Relaxed structures: amorphous Hf91Te9 oxide

A learned potential made each cell by melting and quenching, and DFT then relaxed it at 0 K.

A cell of the glass, with its volume free (Hf30O66Te3), relaxed in r2SCAN+rVV10:
99
Lattice="10.7178 0 0 0 10.7178 0 0 0 10.7178" pbc="T T T"
O 0.266 1.68 0.095
Hf 10.218 3.778 0.165
Hf 3.459 10.641 0.195
O 8.175 0.531 0.459
O 3 1.927 0.738
O 1.793 7.237 1.077
O 6.604 2.266 1.518
O 6.215 5.985 1.506
O 3.822 8.732 1.472
O 1.957 10.369 1.517
O 9.175 2.898 1.643
O 4.801 0.458 1.733
O 1.02 3.425 1.671
O 10.205 5.277 1.775
Hf 1.587 5.383 1.918
O 3.607 4.505 1.982
Hf 1.247 1.469 2.096
Hf 4.628 2.577 2.05
O 6.758 8.537 2.134
O 10.583 8.62 2.269
O 9.986 0.427 2.357
Hf 8.075 1.312 2.402
Te 7.631 6.951 2.576
Hf 2.009 8.598 2.705
Hf 5.213 9.574 2.857
O 3.014 1.983 3.302
Hf 9.986 3.837 3.284
O 2.806 6.626 3.314
O 6.826 0.2 3.598
O 5.594 3.67 3.592
Hf 4.504 5.437 3.617
Te 10.124 9.742 3.687
O 0.443 2.216 3.83
O 6.318 6.415 3.899
O 8.381 2.582 3.966
O 1.088 4.707 3.976
O 3.521 9.309 4.01
O 1.183 10.188 3.999
O 8.767 5.14 4.354
O 0.609 7.393 4.362
O 8.221 7.821 4.445
Hf 2.129 2.905 4.834
O 5.791 9.036 4.9
Hf 7.153 3.743 5.036
O 3.362 4.52 4.968
Hf 2.085 6.214 5.38
Hf 9.757 6.756 5.405
O 4.302 6.816 5.459
Hf 6.953 10.71 5.627
Hf 6.563 7.332 5.788
O 6.342 2.005 5.864
Hf 3.859 9.026 6.001
O 8.777 0.606 6.074
O 6.097 5.133 6.229
O 3.413 2.077 6.304
O 0.754 2.351 6.339
O 0.311 5.564 6.419
O 2.181 8.001 6.394
O 8.586 3.565 6.54
O 8.193 6.49 6.819
O 10.195 8.295 6.823
O 5.248 10.614 6.881
O 7.408 9.026 6.961
O 2.596 10.25 7.117
Hf 9.652 1.949 7.191
O 2.642 5.534 7.327
O 5.11 7.893 7.437
Hf 2.025 1.404 7.616
Hf 5.216 1.992 7.566
Hf 4.599 5.76 7.563
Hf 1.094 9.013 7.938
O 0.277 0.463 8.159
Hf 8.169 4.71 8.191
O 4.402 3.813 8.272
Hf 8.803 7.944 8.34
O 6.789 3.051 8.356
Hf 0.831 5.314 8.418
O 1.741 3.278 8.555
Hf 6 9.472 8.615
O 9.995 3.714 8.728
O 6.537 5.87 8.748
O 9.585 6.158 8.911
O 1.563 7.242 8.89
O 8.733 1.385 8.951
O 3.516 1.517 9.098
O 5.96 0.761 9.194
O 10.149 9.072 9.329
O 7.449 8.659 9.603
O 2.098 9.581 9.749
O 4.199 6.123 9.761
O 4.51 9.145 9.844
Te 3.176 3.376 9.862
Hf 9.872 0.21 10.085
Hf 7.131 2.082 10.188
O 7.899 4.159 10.33
Hf 2.98 7.719 10.278
O 1.129 5.001 10.449
Hf 5.962 5.153 10.492
O 5.184 3.28 10.714

A cell of the glass, with its volume free (Hf30O66Te3), relaxed in r2SCAN+rVV10:
99
Lattice="10.7931 0 0 0 10.7931 0 0 0 10.7931" pbc="T T T"
O 6.136 0.488 0.035
Hf 9.766 5.539 0.086
O 4.028 2.413 0.175
O 8.631 1.152 0.306
Hf 4.87 4.521 0.37
O 0.808 4.577 0.435
O 8.816 3.778 0.509
O 2.202 7.271 0.723
O 10.378 7.448 0.658
Hf 10.561 0.346 0.827
O 4.55 8.272 0.754
O 1.156 9.761 0.86
O 8.175 6.474 1.094
Hf 6.347 7.36 1.062
O 3.883 10.59 1.172
Hf 7.388 2.618 1.64
O 3.112 4.417 1.558
O 1.872 1.826 1.689
Hf 2.814 8.931 1.747
Hf 1.591 5.828 1.845
O 5.272 5.828 1.916
Hf 3.888 1.581 2.132
O 9.452 9.604 2.227
O 5.409 3.16 2.293
O 10.319 5.582 2.291
Hf 9.3 7.562 2.408
O 10.272 1.232 2.624
O 7.189 8.129 2.802
O 7.456 1.063 2.882
O 8.03 3.823 3.016
O 0.868 7.684 2.956
Hf 4.512 4.746 3.434
O 2.357 10.673 3.446
O 3.648 8.332 3.452
Hf 8.901 0.066 3.649
O 2.668 5.64 3.709
Hf 1.122 1.455 3.782
O 3.229 2.871 3.768
O 0.462 3.405 3.907
O 4.746 0.875 3.964
Hf 9.493 4.662 3.973
O 8.714 6.57 4.208
O 5.758 5.89 4.528
Hf 3.915 9.895 4.622
Hf 6.933 7.413 4.754
Te 1.259 7.481 4.804
Hf 1.898 4.228 5.016
O 0.406 5.764 5.008
O 10.485 0.57 5.092
O 10.528 8.516 5.194
O 5.743 9.136 5.199
O 8.275 9.85 5.314
Hf 4.398 2.084 5.615
O 2.108 1.958 5.73
O 9.054 3.775 5.676
O 3.908 4.162 5.684
O 6.594 1.565 6.013
O 2.764 9.056 6.119
O 4.29 0.254 6.463
Hf 10.091 9.886 6.632
Hf 6.648 10.363 6.57
Te 4.143 7.264 6.762
O 7.053 7.439 6.82
Hf 7.937 2.823 6.915
O 1.367 4.116 6.953
O 2.545 6.32 7.136
Hf 0.898 2.142 7.401
O 0.973 0.072 7.531
O 9.73 2.109 7.677
O 4.688 2.788 7.687
O 8.442 10.24 7.741
O 7.324 4.437 7.814
O 4.908 5.801 7.787
Hf 3.301 4.364 7.855
Te 10.283 6.228 7.928
O 10.633 8.298 7.922
Hf 2.874 10.137 7.867
O 4.475 8.563 8.124
Hf 6.848 6.206 8.406
O 6.113 10.559 8.502
O 7.543 1.837 8.81
O 2.203 2.654 8.767
O 9.976 4.417 9.021
O 8.782 6.61 9.112
O 3.863 0.46 9.209
Hf 5.454 1.818 9.394
O 0.622 6.418 9.397
O 2.415 9.095 9.462
Hf 9.254 2.643 9.728
Hf 7.853 10.468 9.745
O 3.391 4.648 9.801
Hf 0.618 8.447 10.036
O 9.852 9.889 10.102
O 6.006 6.035 10.245
Hf 4.873 9.744 10.222
O 0.268 1.874 10.299
O 6.843 8.795 10.363
O 6.348 3.259 10.619
Hf 2.037 3.068 10.79

A cell of the glass, with its volume free (Hf30O66Te3), relaxed in r2SCAN+rVV10:
99
Lattice="10.8153 0 0 0 10.8153 0 0 0 10.8153" pbc="T T T"
Hf 4.48 5.697 0.164
O 7.066 10.314 0.169
O 0.558 3.447 0.263
Hf 5.156 9.536 0.375
O 2.542 6.102 0.666
O 7.645 6.93 0.825
Hf 2.129 4.061 1.151
O 9.609 1.359 1.36
O 6.696 2.082 1.406
Hf 2.358 0.091 1.459
O 0.911 8.417 1.468
O 4.589 0.302 1.715
O 2.724 2.096 1.732
Hf 7.94 0.414 1.797
O 4.329 4.22 1.854
O 4.57 6.656 2.088
O 5.933 8.918 2.184
Hf 4.864 2.28 2.283
O 8.813 9.442 2.288
Hf 2.576 7.239 2.387
O 3.225 9.22 2.455
Hf 7.549 7.708 2.64
O 1.424 5.264 2.707
O 0.779 0.07 2.951
O 9.594 7.176 3.024
Hf 10.577 9.008 3.26
O 6.796 0.31 3.379
Te 10.752 1.857 3.376
O 9.498 4.106 3.62
Hf 4.95 5.33 3.55
O 6.912 5.959 3.569
Hf 4.925 10.167 3.65
O 6.056 3.496 3.744
O 9.094 1.086 3.807
Hf 10.697 5.711 3.905
O 4.293 1.382 3.968
O 1.237 7.763 3.988
O 3.469 6.575 4.402
O 7.18 8.663 4.545
O 3.834 3.949 4.735
Hf 7.826 4.314 4.754
O 9.711 9.464 4.988
O 0.644 1.924 5.14
Hf 7.912 10.639 5.099
O 3.589 9.741 5.158
O 9.089 6.065 5.395
O 5.862 0.153 5.455
Hf 5.131 2.399 5.544
O 0.978 5.362 5.541
O 7.192 2.511 5.698
Hf 2.561 8.125 5.69
Hf 2.834 4.954 6.143
O 6.607 5.507 6.096
Hf 7.228 7.59 6.314
O 9.092 3.895 6.461
O 9.216 0.626 6.581
O 0.843 8.281 6.571
O 5.328 8.393 6.552
O 4.015 1.397 6.978
O 3.221 6.725 7.029
Hf 10.082 9.377 7.035
O 7.797 9.458 6.953
Hf 0.897 1.908 7.138
O 4.68 3.87 7.144
Hf 4.947 10.41 7.116
Te 9.859 5.655 7.189
O 9.152 7.478 7.328
Hf 8.349 2.201 7.441
O 2.073 3.568 7.352
O 0.772 10.743 7.474
O 6.647 0.778 7.752
O 3.257 9.334 7.875
Hf 6.205 5.072 8.048
O 6.53 7.095 8.252
O 10.277 2.481 8.354
O 6.936 3.264 8.364
Hf 4.562 7.695 8.396
O 8.403 5.358 8.501
Hf 3.666 2.806 8.705
O 2.144 1.522 8.837
O 4.491 5.72 8.924
O 5.589 9.574 9.018
O 9.445 9.606 9.036
Hf 7.554 10.305 8.961
Hf 1.918 10.286 9.105
O 1.025 8.518 9.526
O 8.333 1.355 9.572
O 5.032 2.016 9.942
Hf 6.869 2.717 10.312
O 3.276 4 10.295
Hf 10.288 2.005 10.42
O 6.397 4.771 10.411
O 10.223 6.526 10.413
Hf 8.465 5.521 10.514
O 4.621 7.712 10.498
O 3.292 10.189 10.602
Te 10.428 8.388 10.726
O 0.862 0.349 10.796
O 8.773 3.598 10.794

A cell of the glass, with its volume free (Hf30O66Te3), relaxed in r2SCAN+rVV10:
99
Lattice="10.8319 0 0 0 10.8319 0 0 0 10.8319" pbc="T T T"
O 0.766 1.45 0.344
O 4.036 5.061 0.31
Te 8.253 5.732 0.354
O 7.773 8.688 0.542
O 9.972 4.728 0.593
Hf 10.505 8.231 0.595
O 10.132 10.216 0.807
Hf 4.656 1.109 0.887
O 7.218 4.244 0.887
O 3.335 7.497 1.048
O 2.991 10.737 1.107
Hf 7.665 2.226 1.178
Hf 2.247 5.695 1.182
O 5.967 6.576 1.279
Hf 0.305 3.156 1.352
Te 6.241 8.518 1.698
O 1.333 8.846 1.654
O 5.593 2.598 1.889
Hf 5.372 4.622 1.933
Hf 0.973 0.006 1.975
O 9.348 2.873 2.172
O 9.504 7.64 2.236
O 1.496 4.242 2.433
O 5.384 10.656 2.424
O 7.864 1.019 2.717
O 1.545 6.646 2.896
O 0.786 1.798 3.009
O 3.748 5.269 2.953
Hf 2.712 8.275 3.258
O 4.673 7.905 3.405
O 10.315 10.552 3.528
O 6.237 5.071 3.635
O 2.264 10.305 3.652
Hf 9.562 1.662 3.788
O 7.695 9.304 3.923
Hf 6.472 0.291 4.043
Te 9.404 8.359 4.017
Hf 2.032 5.084 4.305
Hf 4.908 6.198 4.512
O 2.634 2.997 4.741
Hf 1.856 1.06 4.902
O 5.798 2.038 4.858
O 8.868 3.261 4.866
O 8.196 7.096 4.861
O 2.77 7.148 4.998
O 8.251 0.797 5.271
O 0.371 4.923 5.25
O 0.021 1.899 5.602
O 5.806 9.991 5.574
O 3.611 5.094 5.78
Hf 7.067 8.418 6.031
Hf 7.36 2.718 6.052
Hf 4.153 3.035 6.144
O 0.984 10.504 6.134
O 3.48 0.961 6.16
O 5.445 7.201 6.158
O 9.096 9.204 6.209
Hf 10.179 3.914 6.547
O 5.881 4.082 6.531
Hf 9.861 0.28 6.563
O 3.461 9.09 6.822
O 8.297 4.436 6.939
Hf 3.419 7.132 7.121
Hf 4.785 10.579 7.3
O 1.279 7.871 7.444
O 6.09 1.348 7.464
O 8.876 1.873 7.525
O 10.454 5.865 7.642
O 7.942 7.396 7.65
Hf 10.045 7.833 7.593
O 3.239 3.086 7.868
Hf 1.76 9.842 7.901
O 6.169 9.243 7.992
Hf 6.821 5.182 8.089
O 10.423 9.879 8.128
O 4.788 5.944 8.315
O 0.371 3.551 8.359
O 1.01 0.962 8.59
Hf 7.382 1.605 8.999
O 3.504 10.472 9.01
O 6.75 3.483 9.085
O 3.285 7.733 9.185
O 8.316 10.505 9.211
Hf 2.086 2.532 9.319
O 8.703 5.15 9.433
Hf 7.489 8.649 9.361
Hf 10.794 5.164 9.503
O 9.549 7.88 9.601
O 6.761 6.576 9.779
Hf 10.29 0.306 9.863
O 1.1 9.473 9.968
Hf 4.734 6.697 10.214
O 8.955 1.884 10.451
O 1.46 4.115 10.618
O 6.406 1.057 10.731
O 3.519 2.243 10.653
O 0.872 6.644 10.746
Hf 2.923 9.153 10.702
O 5.268 8.826 10.809
